Relaxed structures from a DFT study of these cases:
- an O vacancy with added S near the interface of amorphous Al2O3 on amorphous InGaZnO4
- an O vacancy near the interface of amorphous Al2O3 on amorphous InGaZnO4

They can include metastable forms and reference structures, such as a clean host or a free molecule. Learned potentials proposed many of the starting structures, and made any amorphous part.

A periodic cell (Al52Ga20In20O157SZn20), relaxed in r2SCAN:
270
Lattice="11 0 0 0 11 0 0 0 25.6374" pbc="T T T"
O 7.575 9.487 0.225
O 0.283 9.923 0.243
Ga 8.294 3.764 0.324
In 2.567 3.952 0.5
Zn 6.95 0.26 0.675
Zn 3.554 0.544 0.687
O 5.706 7.188 0.659
In 9.415 9.092 1.05
Ga 5.689 5.303 1.084
O 8.965 5.336 1.11
In 3.577 7.515 1.073
O 1.391 7.725 1.135
O 5.847 3.231 1.179
In 10.949 6.149 1.186
O 3.834 5.391 1.31
O 3.087 2.207 1.642
O 9.087 2.663 1.601
Zn 10.988 2.893 1.645
O 3.356 9.808 1.585
O 0.418 0.974 1.742
Zn 1.479 9.65 1.839
O 0.933 4.467 2.183
O 5.832 0.283 2.345
O 8.809 10.607 2.448
O 9.65 7.55 2.535
Ga 5.811 2.115 2.574
O 6.391 5.546 2.868
Zn 8.45 5.82 2.973
Ga 10.382 0.297 3.086
O 4.301 7.691 3.08
Ga 2.85 2.017 3.436
Zn 8.867 2.874 3.505
O 0.415 9.728 3.493
In 4.286 9.868 3.481
O 1.055 6.708 3.695
O 7.179 2.084 3.811
O 4.603 2.672 3.889
Zn 4.996 4.681 3.984
Ga 1.341 4.865 3.973
Ga 10.748 7.983 3.966
O 2.915 0.346 4.138
In 7.388 10.908 4.103
O 9.375 4.543 4.256
Zn 2.878 7.108 4.258
In 6.033 7.307 4.287
O 1.64 2.997 4.363
O 6.044 9.369 4.44
O 10.119 1.463 4.479
O 3.21 5.179 4.556
O 7.94 6.87 4.971
Zn 1.62 10.181 5.034
O 2.966 8.819 5.119
O 8.781 10.048 5.448
Ga 5.713 2.404 5.504
O 6.183 4.208 5.532
Zn 0.128 2.95 5.659
O 10.669 8.12 5.765
O 6.569 0.857 5.896
O 0.859 4.901 5.894
In 8.287 4.969 5.957
O 5.062 6.804 6.116
In 2.798 4.034 6.374
In 9.783 0.529 6.464
O 4.14 2.312 6.58
In 8.677 8.219 6.561
Zn 0.299 6.528 6.731
O 0.837 10.738 6.721
In 3.873 8.268 6.929
O 9.724 2.615 7.007
Zn 2.74 0.919 7.104
O 1.499 2.513 7.169
O 4.133 10.376 7.289
Zn 5.656 5.377 7.372
O 9.416 6.288 7.364
O 1.745 7.674 7.603
In 6.362 10.778 7.612
O 7.035 8.765 7.742
O 7.441 4.428 7.792
Ga 0.823 9.291 7.895
O 3.999 4.498 8.014
O 8.437 0.388 8.104
In 8.107 2.543 8.487
Ga 4.421 2.705 8.545
O 6.091 1.869 8.576
O 10.125 9.036 8.613
In 0.266 3.024 8.799
Zn 8.578 5.497 9.008
O 4.189 8.303 9.037
O 3.346 1.149 9.119
Ga 3.887 10.203 9.2
O 5.922 6.092 9.261
O 1.961 9.747 9.35
O 10.984 1.08 9.505
O 9.466 3.797 9.625
Zn 2.25 7.587 9.572
In 6.313 8.124 9.619
O 5.737 10.341 9.727
In 9.383 10.899 9.943
O 1.713 3.873 10.003
Zn 1.669 0.494 10.143
Ga 9.993 7.884 10.124
O 8.323 7.054 10.185
Ga 4.689 5.28 10.339
Zn 6.179 1.2 10.434
O 4.553 3.417 10.359
O 0.487 6.896 10.358
O 8.117 1.495 10.529
O 3.196 6.406 10.764
Ga 2.911 2.984 11.179
O 9.744 9.354 11.28
In 1.228 5.306 11.585
O 2.194 1.393 11.717
In 9.202 2.828 11.713
O 3.438 9.39 11.835
Zn 7.526 6.249 11.893
O 5.929 8.444 11.911
O 5.432 5.923 12.009
Ga 4.228 7.517 11.96
O 5.32 1.181 12.08
O 10.954 3.69 12.249
O 8.144 4.534 12.356
Zn 5.104 10.308 12.383
O 2.863 4.215 12.518
O 10.147 1.066 12.757
Ga 0.963 1.29 13.068
Ga 9.8 8.936 13.079
O 8.359 7.674 13.185
Ga 2.327 9.167 13.326
Zn 4.346 4.903 13.441
O 0.572 8.309 13.367
Ga 5.96 2.078 13.525
O 3.271 7.383 13.504
O 0.653 5.607 13.642
O 7.812 2.197 13.711
Ga 6.727 8.309 13.723
O 5.91 3.869 13.939
O 1.545 10.776 13.943
Al 0.035 4.017 14.03
Al 7.755 4.088 14.021
O 6.407 10.072 14.002
O 0.969 2.553 14.362
Al 0.673 7.02 14.589
O 9.49 9.93 14.576
In 9.318 1.071 14.761
O 9.42 3.866 14.827
O 7.452 5.591 15.037
S 4.709 1.215 15.13
O 3.116 9.244 15.128
O 5.744 7.578 15.215
O 4.096 5.698 15.343
Al 3.64 7.518 15.327
O 10.222 7.247 15.542
Al 6.286 10.762 15.61
O 1.953 6.83 15.742
Al 1.953 10.458 15.686
Al 5.807 5.726 15.817
O 2.947 3.477 15.917
Al 8.684 6.479 15.991
Al 9.844 8.971 16.032
Al 1.32 2.555 16.128
Al 2.348 5.115 16.111
O 7.836 0.328 16.213
O 0.586 4.312 16.155
O 2.116 1.021 16.397
O 8.211 8.22 16.365
O 0.462 9.665 16.392
O 10.472 1.911 16.458
Al 4.451 2.937 16.575
Al 9.784 3.613 16.669
O 5.71 4.151 16.789
O 5.586 9.683 16.802
Al 6.551 8.178 16.976
O 8.02 2.842 17.228
O 8.907 5.182 17.195
O 3.945 7.67 17.301
O 6.615 6.384 17.404
Al 7.259 4.376 17.626
O 2.734 10.183 17.713
Al 7.856 1.183 17.77
Al 4.2 9.32 17.835
O 2.486 5.256 17.882
O 4.209 2.046 18.046
O 1.473 2.614 18.119
Al 0.969 9.598 18.109
Al 2.567 1.077 18.205
Al 2.73 6.909 18.368
O 10.251 3.53 18.524
O 6.434 0.554 18.64
O 1.362 7.966 18.597
O 10.179 9.112 18.605
Al 10.838 1.825 18.7
Al 1.117 4.34 18.655
O 6.768 8.503 18.748
O 9.282 0.838 18.765
O 0.845 0.228 18.858
O 0.084 5.769 18.91
Al 9.433 5.058 19.25
Al 7.198 6.79 19.188
O 7.456 4.751 19.349
Al 10.674 7.457 19.31
O 8.927 6.843 19.389
Al 5.083 1.525 19.519
O 4.549 9.348 19.632
Al 9.458 10.329 19.675
Al 6.367 9.984 19.8
O 3.294 0.875 19.941
O 3.458 6.755 19.973
O 1.853 4.271 20.364
O 5.939 6.392 20.379
O 0.413 1.933 20.491
O 5.984 2.806 20.482
O 7.97 10.215 20.53
Al 0.962 0.214 20.745
Al 6.144 4.626 20.807
Al 4.845 7.774 20.757
O 5.551 0.356 20.897
O 2.033 9.752 20.86
O 9.768 4.708 20.973
O 0.093 7.479 21.036
Al 3.732 10.442 20.975
Al 2.943 5.487 21.078
O 10.42 10.4 21.109
Al 1.291 3.019 21.495
O 6.198 8.786 21.474
O 4.368 4.575 21.645
Al 6.596 1.659 21.837
Al 0.057 5.786 21.841
Al 1.647 8.182 21.791
O 3.617 8.292 22.012
O 1.833 6.304 22.182
Al 7.583 9.628 22.151
O 8.26 2.347 22.268
O 7.18 4.861 22.317
Al 8.86 4.2 22.412
O 2.687 2.465 22.509
O 0.998 0.473 22.558
O 0.454 4.004 22.663
O 3.859 10.937 22.779
Al 4.138 3.375 22.927
Al 10.598 10.253 22.891
O 6.979 0.11 23.025
O 9.051 9.087 23.006
O 5.605 2.403 23.141
O 9.782 5.943 23.116
Al 2.468 0.867 23.322
O 0.755 8.867 23.29
O 5.017 6.453 23.596
Al 4.143 7.926 23.638
Al 6.57 5.771 23.719
Al 9.274 7.471 23.775
Al 5.342 10.838 23.757
Al 8.704 1.733 23.887
O 9.994 0.541 24.206
O 9.312 3.55 24.218
O 7.574 7.173 24.201
Al 0.094 3.957 24.35
O 5.357 9.133 24.265
O 4.056 3.487 24.693
O 2.825 8.056 24.766
O 2.151 0.549 24.983
Al 5.71 2.654 25.029
Al 1.042 8.4 25.021
O 6.69 4.616 25.103
O 5.196 0.821 25.241
O 7.499 1.962 25.19
O 0.991 5.17 25.231
O 10.263 7.672 25.24
Al 6.558 8.23 25.211
O 0.588 2.591 25.349
Al 0.445 0.756 25.512

A periodic cell (Al52Ga20In20O157SZn20, charge +2), relaxed in r2SCAN:
270
Lattice="11 0 0 0 11 0 0 0 25.6374" pbc="T T T"
O 7.565 9.478 0.23
O 0.283 9.906 0.231
Ga 8.309 3.751 0.317
In 2.58 3.959 0.506
Zn 6.971 0.26 0.713
Zn 3.559 0.553 0.71
O 5.696 7.179 0.66
In 9.408 9.094 1.046
Ga 5.696 5.297 1.077
O 8.963 5.333 1.096
In 3.58 7.515 1.095
O 1.398 7.717 1.15
O 5.835 3.237 1.175
In 10.943 6.143 1.174
O 3.843 5.385 1.352
O 9.107 2.669 1.611
Zn 0.013 2.902 1.647
O 3.328 9.839 1.64
O 0.415 0.97 1.74
O 3.097 2.214 1.674
Zn 1.451 9.648 1.841
O 0.931 4.499 2.19
O 5.815 0.309 2.38
O 8.761 10.633 2.431
O 9.636 7.559 2.54
Ga 5.761 2.145 2.579
O 6.394 5.579 2.864
Zn 8.438 5.838 2.942
Ga 10.335 0.329 3.062
O 4.282 7.725 3.106
Ga 2.838 2.055 3.466
Zn 8.841 2.923 3.494
O 0.372 9.758 3.492
In 4.238 9.913 3.531
O 7.138 2.153 3.821
O 1.036 6.745 3.752
O 4.586 2.733 3.913
Zn 4.962 4.742 3.944
Ga 1.331 4.907 3.985
Ga 10.714 8.012 3.977
In 7.338 10.957 4.101
O 2.918 0.429 4.28
O 1.61 3.048 4.347
O 9.37 4.585 4.26
Zn 2.859 7.157 4.292
In 6.021 7.36 4.279
O 10.083 1.498 4.464
O 5.992 9.428 4.51
O 3.197 5.226 4.595
O 7.918 6.936 4.981
Zn 1.549 10.227 5.032
O 2.92 8.881 5.138
O 8.725 10.087 5.437
Ga 5.762 2.502 5.483
O 6.174 4.322 5.524
Zn 0.132 2.973 5.623
O 10.637 8.184 5.784
O 6.631 0.972 5.943
O 0.856 4.938 5.95
In 8.284 5.042 5.946
O 5.037 6.893 6.121
In 9.726 0.574 6.423
In 2.81 4.129 6.423
In 8.627 8.275 6.547
O 4.206 2.445 6.622
Zn 0.279 6.588 6.726
O 0.757 10.8 6.715
In 3.865 8.363 6.93
Zn 2.818 0.996 6.978
O 9.763 2.654 7.023
O 1.553 2.523 7.12
Zn 5.666 5.449 7.313
O 4.145 10.489 7.283
O 9.383 6.372 7.38
O 1.722 7.754 7.613
In 6.377 10.874 7.637
O 7.438 4.468 7.783
O 7.038 8.872 7.785
Ga 0.779 9.357 7.869
O 8.453 0.471 8.131
O 4.021 4.603 8.106
In 8.108 2.607 8.491
O 6.107 1.922 8.65
Ga 4.449 2.762 8.567
In 0.255 3.036 8.687
O 10.111 9.143 8.684
Zn 8.509 5.6 8.996
O 4.176 8.424 9.047
O 3.342 1.251 9.182
O 5.954 6.206 9.206
Ga 3.88 10.336 9.177
O 1.948 9.855 9.313
O 9.491 3.902 9.592
Zn 2.244 7.772 9.574
In 6.291 8.231 9.64
O 10.936 1.244 9.71
O 5.713 10.435 9.79
O 1.684 3.847 9.945
In 9.376 10.957 9.963
Zn 1.636 0.553 10.156
Ga 4.643 5.356 10.155
O 8.308 7.124 10.242
Ga 9.965 7.971 10.158
O 4.551 3.492 10.389
O 0.502 7.046 10.389
Zn 6.209 1.282 10.523
O 8.142 1.584 10.588
O 3.167 6.472 10.699
Ga 2.901 2.965 11.116
In 1.304 5.388 11.372
O 9.756 9.422 11.363
In 9.307 3.024 11.582
O 2.17 1.414 11.775
O 5.381 6 11.908
Zn 7.456 6.292 11.916
Ga 4.182 7.579 11.95
O 3.305 9.382 11.883
O 5.828 8.573 11.987
O 5.289 1.3 12.158
O 10.862 4.2 12.288
O 8.073 4.547 12.372
Zn 4.937 10.419 12.383
O 2.728 4.217 12.451
O 10.148 1.406 12.848
Ga 9.718 8.869 13.125
Ga 0.983 1.281 13.157
Zn 4.198 5.034 13.225
O 8.2 7.743 13.224
Ga 2.209 9.068 13.352
O 3.217 7.301 13.51
O 0.466 8.142 13.5
Ga 5.809 2.28 13.612
Ga 6.588 8.435 13.795
O 7.624 2.321 13.911
Al 0.074 4.026 14.002
O 5.819 4.131 14.036
O 1.408 10.696 13.967
Al 7.853 4.14 14.064
O 6.085 10.186 14.143
O 1.031 5.448 14.347
O 1.087 2.628 14.416
O 9.441 9.968 14.565
In 9.113 1.063 14.702
O 9.517 3.89 14.856
Al 0.601 7.054 14.901
S 4.291 1.481 15.073
O 7.494 5.538 15.146
O 3.055 9.183 15.109
O 5.615 7.406 15.157
O 3.863 5.527 15.251
Al 3.66 7.474 15.348
Al 5.696 5.411 15.406
O 3.699 2.879 15.698
O 10.092 7.256 15.738
Al 1.89 10.369 15.709
Al 2.123 5.161 15.815
Al 6.054 10.889 15.755
O 1.941 6.936 16.088
Al 9.717 9.021 16.069
O 7.656 0.414 16.215
Al 1.038 2.319 16.198
O 10.306 1.834 16.344
Al 8.504 6.538 16.26
O 8.042 8.37 16.279
O 2.065 0.948 16.395
O 0.394 9.617 16.405
O 0.778 4.107 16.503
Al 9.634 3.506 16.722
O 5.454 9.662 16.828
O 5.631 4.407 16.942
Al 6.441 8.146 17.023
O 7.91 2.882 17.242
Al 4.118 3.622 17.265
O 8.995 5.119 17.262
O 4.065 7.584 17.299
O 6.96 6.448 17.472
O 2.813 4.906 17.646
Al 7.251 4.502 17.663
O 2.682 10.114 17.689
Al 7.78 1.207 17.809
Al 4.13 9.237 17.91
Al 0.927 9.517 18.128
O 4.138 2.19 18.209
O 1.412 2.415 18.155
Al 2.724 6.756 18.186
Al 2.536 0.975 18.255
O 10.219 3.401 18.547
Al 1.099 4.183 18.482
O 6.35 0.543 18.635
O 1.414 7.894 18.578
O 10.172 9.033 18.615
O 9.239 0.774 18.758
O 0.203 5.68 18.809
O 6.769 8.523 18.774
O 0.804 0.128 18.921
Al 10.795 1.734 18.899
Al 9.478 4.987 19.244
Al 7.293 6.839 19.259
Al 10.754 7.367 19.294
O 7.506 4.712 19.401
O 9.027 6.783 19.399
Al 5.056 1.501 19.59
O 4.521 9.28 19.659
Al 9.441 10.251 19.694
O 3.468 6.618 19.821
Al 6.34 9.963 19.843
O 3.293 0.753 19.932
O 1.899 4.156 20.233
O 5.971 6.362 20.356
O 6.007 2.764 20.505
O 0.411 1.845 20.588
O 7.952 10.204 20.551
Al 4.839 7.698 20.725
Al 0.96 0.108 20.811
Al 6.185 4.591 20.813
O 5.537 0.317 20.926
O 2.032 9.665 20.88
O 9.827 4.655 20.965
Al 2.95 5.404 20.98
O 0.124 7.404 21.016
Al 3.726 10.351 21.022
O 10.401 10.333 21.134
Al 1.336 2.997 21.473
O 6.193 8.743 21.462
O 4.378 4.533 21.607
Al 1.655 8.099 21.798
Al 6.608 1.624 21.871
Al 0.084 5.735 21.855
O 3.622 8.189 21.986
O 1.87 6.216 22.116
Al 7.568 9.593 22.174
O 8.274 2.315 22.275
O 7.208 4.842 22.316
Al 8.879 4.167 22.406
O 2.714 2.407 22.483
O 1.017 0.362 22.604
O 0.518 3.982 22.654
O 3.856 10.87 22.805
Al 4.143 3.361 22.925
Al 10.586 10.187 22.927
O 6.97 0.079 23.039
O 9.039 9.046 23.023
O 9.801 5.908 23.112
O 5.61 2.389 23.152
Al 2.48 0.829 23.342
O 0.737 8.769 23.289
O 5.026 6.394 23.593
Al 4.155 7.868 23.634
Al 6.588 5.74 23.723
Al 9.286 7.43 23.788
Al 5.343 10.8 23.789
Al 8.725 1.719 23.901
O 9.999 0.514 24.216
O 9.34 3.528 24.205
O 7.584 7.141 24.213
O 5.367 9.085 24.249
Al 0.123 3.941 24.34
O 4.051 3.472 24.692
O 2.839 8.03 24.769
O 2.165 0.545 25.006
Al 5.715 2.641 25.033
Al 1.052 8.367 25.031
O 6.704 4.592 25.104
O 7.513 1.954 25.201
O 1.004 5.165 25.223
Al 6.567 8.208 25.216
O 5.206 0.801 25.261
O 10.263 7.649 25.258
O 0.603 2.583 25.352
Al 0.452 0.746 25.512

A periodic cell (Al52Ga20In20O157SZn20, charge +2), relaxed in r2SCAN:
270
Lattice="11 0 0 0 11 0 0 0 25.6374" pbc="T T T"
O 7.576 9.502 0.242
Ga 8.314 3.771 0.319
O 0.283 9.931 0.261
In 2.582 3.978 0.502
Zn 6.967 0.281 0.713
Zn 3.547 0.558 0.694
O 5.699 7.197 0.671
Ga 5.7 5.316 1.092
O 8.962 5.356 1.1
In 3.577 7.524 1.113
In 9.411 9.11 1.066
O 5.841 3.26 1.186
In 10.941 6.163 1.175
O 1.393 7.734 1.174
O 3.846 5.395 1.369
O 3.093 2.227 1.65
O 9.104 2.689 1.622
O 3.328 9.841 1.625
Zn 0.007 2.925 1.652
O 0.418 0.996 1.757
Zn 1.452 9.659 1.868
O 0.922 4.522 2.199
O 5.812 0.313 2.382
O 8.757 10.648 2.453
Ga 5.753 2.148 2.575
O 9.618 7.578 2.568
O 6.388 5.596 2.887
Zn 8.433 5.851 2.944
Ga 10.331 0.349 3.068
O 4.272 7.728 3.126
Ga 2.82 2.061 3.437
Zn 8.811 2.927 3.498
O 0.355 9.77 3.509
In 4.25 9.919 3.51
O 7.117 2.149 3.834
O 1.004 6.761 3.789
O 4.564 2.74 3.896
Zn 4.933 4.75 3.944
Ga 1.312 4.916 3.988
Ga 10.688 8.035 4.014
In 7.334 10.955 4.121
O 2.906 0.419 4.208
O 1.607 3.048 4.347
O 9.327 4.59 4.266
Zn 2.83 7.175 4.295
In 6.011 7.361 4.309
O 10.059 1.5 4.481
O 5.983 9.428 4.517
O 3.171 5.241 4.606
O 7.904 6.955 5.032
Zn 1.561 10.262 5.016
O 2.915 8.898 5.147
Ga 5.716 2.481 5.471
O 6.119 4.302 5.537
O 8.708 10.072 5.47
Zn 0.081 2.963 5.602
O 10.631 8.197 5.833
O 6.579 0.952 5.947
O 0.807 4.903 5.925
In 8.225 5.035 5.946
O 5.048 6.883 6.16
In 9.707 0.563 6.449
In 2.76 4.078 6.391
O 4.135 2.381 6.588
In 8.611 8.279 6.618
Zn 0.24 6.54 6.709
O 0.755 10.784 6.71
In 3.839 8.346 6.928
O 9.697 2.638 7.019
Zn 2.718 0.949 7.052
O 1.477 2.502 7.108
Zn 5.609 5.402 7.345
O 9.36 6.335 7.379
O 4.112 10.465 7.36
O 1.707 7.676 7.586
In 6.285 10.884 7.662
O 7.396 4.439 7.785
O 6.983 8.899 7.843
Ga 0.719 9.263 7.776
O 8.379 0.444 8.131
O 3.956 4.54 8.094
In 8.042 2.572 8.491
Ga 4.375 2.708 8.508
O 6.035 1.873 8.641
O 10.05 9.066 8.607
In 0.181 3.009 8.676
Zn 8.526 5.526 8.988
O 4.14 8.357 9.031
O 3.232 1.238 9.172
O 5.897 6.089 9.276
O 1.863 9.78 9.259
Ga 3.783 10.256 9.257
Zn 2.203 7.683 9.543
O 10.827 1.186 9.627
O 9.429 3.833 9.617
In 6.224 8.129 9.61
O 1.647 3.765 9.922
O 5.537 10.478 9.995
In 9.256 10.934 9.967
Zn 1.501 0.481 10.074
Ga 9.942 7.922 10.109
Ga 4.595 5.235 10.223
O 8.283 7.078 10.177
O 4.547 3.359 10.364
O 0.461 6.965 10.37
Zn 6.037 1.446 10.595
O 8.012 1.559 10.598
O 3.107 6.378 10.703
Ga 2.863 2.823 11.043
O 9.718 9.395 11.295
In 1.263 5.277 11.366
In 9.215 2.928 11.635
O 3.305 9.326 11.635
O 2.146 1.263 11.702
Zn 7.421 6.228 11.787
O 5.828 8.316 11.784
Ga 4.132 7.432 11.949
O 5.268 5.824 11.999
Zn 5.03 10.318 12.062
O 5.218 1.294 12.335
O 10.813 4.087 12.262
O 2.73 4.072 12.387
O 8.047 4.561 12.355
O 10.191 1.211 12.746
Ga 2.12 9.101 13.034
Ga 1.007 1.192 13.115
O 8.257 7.698 13.142
Ga 9.683 8.905 13.078
Zn 4.221 4.69 13.293
O 0.445 8.165 13.328
O 3.127 7.573 13.515
Ga 6.586 8.234 13.594
Ga 6.023 2.101 13.736
O 7.854 2.31 13.698
O 6.02 9.951 13.854
Al 0.076 3.987 13.979
O 1.613 10.623 13.956
O 5.892 3.973 14.145
Al 7.87 4.157 14.054
O 1.101 5.383 14.191
O 0.981 2.524 14.356
O 9.542 10.007 14.559
In 9.311 1.145 14.715
Al 0.675 7.001 14.683
O 9.521 3.891 14.842
O 5.613 7.39 14.957
O 3.927 5.633 15.108
O 7.519 5.578 15.132
Al 3.683 7.476 15.327
O 3.529 9.419 15.253
Al 5.142 10.129 15.33
Al 5.717 5.487 15.376
O 10.172 7.229 15.546
Al 2.067 10.38 15.73
S 5.878 1.231 15.843
O 2.959 3.445 15.848
Al 2.195 5.106 15.761
O 1.97 6.991 15.868
Al 9.937 8.99 15.983
O 7.453 0.635 16.095
Al 1.38 2.486 16.136
Al 8.595 6.563 16.209
O 2.297 0.98 16.317
O 10.44 1.859 16.403
O 8.294 8.424 16.361
O 0.571 9.599 16.372
O 0.631 4.221 16.48
Al 9.802 3.598 16.716
O 5.588 4.506 16.928
O 5.601 9.524 16.907
Al 4.009 3.74 17.223
O 7.952 2.946 17.253
O 9.016 5.175 17.256
O 3.996 7.551 17.297
Al 6.833 8.343 17.261
O 7.01 6.577 17.491
Al 7.254 4.558 17.629
O 2.791 10.125 17.708
Al 7.778 1.289 17.834
O 2.742 5.057 17.76
Al 4.194 9.158 17.952
O 1.493 2.484 18.085
Al 1.016 9.535 18.135
Al 2.632 1.037 18.201
O 4.18 2.298 18.174
Al 2.773 6.77 18.315
Al 1.116 4.251 18.475
O 10.256 3.436 18.562
O 1.455 7.902 18.586
O 10.251 9.067 18.623
O 6.403 0.578 18.691
O 9.263 0.751 18.667
Al 10.851 1.744 18.739
O 0.882 0.173 18.841
O 0.202 5.72 18.849
O 7.015 8.617 18.964
Al 9.515 5.017 19.256
Al 7.354 6.821 19.333
Al 10.788 7.406 19.322
O 7.495 4.795 19.382
O 9.075 6.809 19.462
Al 5.086 1.574 19.566
O 4.617 9.287 19.688
Al 9.442 10.269 19.685
O 3.367 0.8 19.882
O 3.514 6.687 19.933
Al 6.397 10.047 19.941
O 1.902 4.209 20.263
O 6.013 6.427 20.425
O 0.441 1.871 20.488
O 6.045 2.815 20.508
O 7.999 10.369 20.65
Al 0.98 0.152 20.751
Al 6.193 4.633 20.833
Al 4.886 7.751 20.824
O 2.079 9.72 20.854
O 5.547 0.385 20.959
O 9.833 4.68 20.981
Al 2.964 5.431 21.035
O 0.177 7.441 21.041
Al 3.765 10.42 21.012
O 10.453 10.332 21.095
Al 1.318 3.009 21.449
O 6.234 8.829 21.543
O 4.405 4.561 21.627
Al 1.697 8.147 21.816
Al 6.629 1.67 21.878
Al 0.109 5.762 21.867
O 3.637 8.263 22.037
O 1.893 6.246 22.174
Al 7.617 9.669 22.236
O 8.291 2.349 22.286
O 7.228 4.871 22.332
Al 8.898 4.191 22.42
O 2.718 2.442 22.468
O 1.021 0.431 22.552
O 0.511 3.982 22.657
O 3.867 10.919 22.807
Al 4.15 3.377 22.927
Al 10.627 10.23 22.899
O 9.089 9.085 23.038
O 6.997 0.138 23.1
O 9.823 5.94 23.124
O 5.623 2.422 23.161
Al 2.476 0.866 23.326
O 0.786 8.839 23.302
O 5.053 6.456 23.583
Al 6.603 5.775 23.732
Al 4.16 7.916 23.675
Al 9.302 7.46 23.797
Al 5.348 10.843 23.799
Al 8.721 1.73 23.908
O 10.02 0.544 24.21
O 9.345 3.553 24.223
O 7.599 7.18 24.226
Al 0.129 3.954 24.346
O 5.361 9.136 24.296
O 4.055 3.502 24.692
O 2.839 8.042 24.8
O 2.152 0.554 24.985
Al 5.719 2.675 25.04
Al 1.058 8.403 25.047
O 6.702 4.623 25.113
O 7.518 1.984 25.215
O 1.007 5.181 25.23
Al 6.57 8.235 25.232
O 5.203 0.841 25.273
O 10.279 7.677 25.265
O 0.61 2.603 25.368
Al 0.452 0.767 25.522
